Relaxed structures from a DFT study of an adlayer of CH3 on Hf/N-terminated HfN(100)

They can include metastable forms and reference structures, such as a clean host or a free molecule. Learned potentials proposed many of the starting structures, and made any amorphous part.

A slab (C14H42Hf40N40), relaxed in rev-vdW-DF2 with the first 40 atoms held:
136
Lattice="10.1277 0 0 0 10.1277 0 0 0 25" pbc="T T F"
N 0.01 0 6
Hf 5.074 0 6
N 3.048 1.013 6
Hf 8.112 1.013 6
Hf 1.023 2.026 6
N 6.087 2.026 6
Hf 4.061 3.038 6
N 9.125 3.038 6
N 2.035 4.051 6
Hf 7.099 4.051 6
Hf 0.01 5.064 6
N 5.074 5.064 6
Hf 3.048 6.077 6
N 8.112 6.077 6
N 1.023 7.089 6
Hf 6.087 7.089 6
N 4.061 8.102 6
Hf 9.125 8.102 6
Hf 2.035 9.115 6
N 7.099 9.115 6
Hf 0.01 0 8.265
N 5.074 0 8.265
Hf 3.048 1.013 8.265
N 8.112 1.013 8.265
N 1.023 2.026 8.265
Hf 6.087 2.026 8.265
N 4.061 3.038 8.265
Hf 9.125 3.038 8.265
Hf 2.035 4.051 8.265
N 7.099 4.051 8.265
N 0.01 5.064 8.265
Hf 5.074 5.064 8.265
N 3.048 6.077 8.265
Hf 8.112 6.077 8.265
Hf 1.023 7.089 8.265
N 6.087 7.089 8.265
Hf 4.061 8.102 8.265
N 9.125 8.102 8.265
N 2.035 9.115 8.265
Hf 7.099 9.115 8.265
Hf 5.1 0.001 10.489
Hf 8.135 1.026 10.492
Hf 1.038 2.091 10.544
Hf 4.043 3.067 10.529
N 2.027 4.072 10.538
Hf 10.102 5.063 10.498
Hf 3.034 6.042 10.535
N 8.088 6.079 10.522
Hf 6.076 7.059 10.495
Hf 9.075 8.077 10.492
Hf 2.055 9.116 10.469
N 0.018 0.007 10.639
N 3.062 1.014 10.552
N 6.099 2.022 10.622
N 9.134 3.024 10.63
Hf 7.136 4.056 10.558
N 5.079 5.061 10.63
N 1.007 7.102 10.614
N 4.061 8.117 10.565
N 7.097 9.112 10.599
Hf 3.076 0.94 12.735
N 9.74 5.253 12.713
N 3.121 6.286 12.701
N 6.008 7.105 12.674
N 9.037 8.056 12.677
N 2.085 9.109 12.659
N 5.128 0.007 12.753
N 1.069 1.952 12.776
N 4.094 3.018 12.82
N 7.106 4.03 12.75
Hf 0.901 7.231 12.755
Hf 7.076 9.004 12.832
N 8.187 1.089 12.874
H 1.664 5.039 12.932
Hf 5.114 5.045 12.908
Hf 0.106 10.063 12.908
Hf 6.031 2.046 12.959
Hf 9.351 3.145 13.004
Hf 4.07 8.209 13.029
C 0.745 4.893 13.533
Hf 7.888 6.185 13.561
Hf 2.387 3.385 14.132
C 3.276 5.696 14.072
C 8.208 0.617 14.275
H 7.334 0.011 14.593
H 0.769 5.316 14.553
H 4.159 6.145 14.594
H 9.091 10.123 14.622
H 2.508 5.982 14.802
H 2.819 0.216 14.858
C 0.535 8.857 14.934
H 8.159 1.418 15.008
H 5.459 4.227 15.017
H 1.157 7.923 14.962
C 7.127 8.117 15.038
C 2.751 1.294 15.113
C 6.121 5.12 15.057
H 6.261 8.81 15.119
C 5.923 1.955 15.273
C 9.697 2.79 15.322
C 4.001 8.385 15.325
H 7.047 4.66 15.433
H 6.692 7.229 15.501
H 1.178 9.535 15.516
H 1.789 1.371 15.645
H 9.977 1.768 15.629
C 8.965 6.013 15.583
H 9.807 8.602 15.571
H 5.808 0.922 15.653
H 5.058 2.501 15.672
H 9.89 6.598 15.696
H 2.979 8.292 15.725
H 7.9 8.483 15.726
H 4.395 9.331 15.732
H 6.784 2.39 15.807
H 0.329 3.432 15.802
H 9.236 4.975 15.809
H 4.575 7.594 15.833
H 3.538 1.435 15.86
H 8.779 3.025 15.896
H 5.708 5.733 15.871
C 2.662 3.936 16.331
H 8.325 6.336 16.418
H 3.736 4.119 16.526
H 2.147 4.871 16.625
H 2.342 3.169 17.055
H 2.405 7.34 17.92
H 0.706 6.765 18
H 5.501 7.485 18.149
H 1.092 8.479 18.35
H 4.764 5.864 18.358
C 1.446 7.444 18.442
H 6.541 6.061 18.476
C 5.572 6.53 18.685
H 1.581 7.197 19.502
H 5.48 6.71 19.763
